Relaxed point defects in DyTm3O6 (R3)

Each is one defect in a periodic cell, named by the atoms that it adds and removes. Nearby atoms may have rearranged, and its site needn't be the most stable one. Unless it was free, the lattice is the bulk crystal's, which may come from another functional.

One O vacancy (Dy7O41Tm21), relaxed in r2SCAN:
69
Lattice="2.8432 8.2076 -4.9546 -5.6864 6.5661 4.9546 8.5296 1.6415 4.9546" pbc="T T T"
Tm 2.819 8.206 -2.843
Tm 2.848 4.942 -2.117
Tm -0.01 9.849 -2.112
O 1.677 3.288 -1.253
O 1.988 6.773 -1.262
O 7.71 9.679 -1.266
O 2.01 9.655 -1.248
O -0.847 11.683 -1.24
Tm -0.008 6.565 -0.364
Tm 2.842 11.483 -0.365
Tm 5.713 6.532 -0.341
Dy 0.003 3.286 0.404
Dy 2.818 8.214 0.419
Dy 8.533 8.207 0.391
Dy -0.006 13.15 0.427
O 1.194 1.594 1.24
O 3.619 3.11 1.223
O 6.536 5.138 1.249
O 0.86 5.164 1.235
O -1.661 6.52 1.236
O 4.037 6.54 1.234
O 0.765 8.016 1.23
O 6.497 7.991 1.25
O -1.987 10.085 1.238
O 3.685 10.072 1.247
O 9.372 10.086 1.238
O 1.187 11.454 1.238
O 6.872 11.453 1.237
O 3.635 12.932 1.234
O -2.083 12.95 1.218
Tm -2.845 4.921 2.149
Tm 2.841 4.944 2.13
Tm 8.533 4.926 2.141
Tm 5.683 9.837 2.113
Tm -0.007 9.853 2.135
Tm 2.849 14.765 2.132
Tm 2.876 1.68 2.808
Tm -0.01 6.566 2.838
Tm 5.685 6.566 2.848
Tm 2.844 11.482 2.835
O 1.995 3.483 3.69
O 7.687 3.472 3.711
O -1.165 4.914 3.71
O 4.518 4.913 3.701
O -3.677 6.384 3.707
O 2.009 6.393 3.696
O 7.693 6.377 3.711
O -0.855 8.403 3.694
O 4.835 8.401 3.696
O 1.676 9.835 3.704
O 7.358 9.833 3.694
O -0.825 11.305 3.709
O 4.858 11.303 3.692
O 1.999 13.318 3.706
O 4.524 14.76 3.696
Tm 5.689 3.291 4.598
Tm -2.851 8.213 4.576
Tm 2.845 8.208 4.595
Tm 5.685 13.129 4.59
Dy 2.841 4.926 5.348
Dy 5.686 9.85 5.344
Dy -0.003 9.831 5.352
O 6.48 4.732 6.2
O -1.953 6.833 6.165
O 3.706 6.795 6.191
O 1.196 8.158 6.19
O 3.635 9.66 6.194
O 4.029 13.092 6.191
Tm 2.842 8.206 7.791
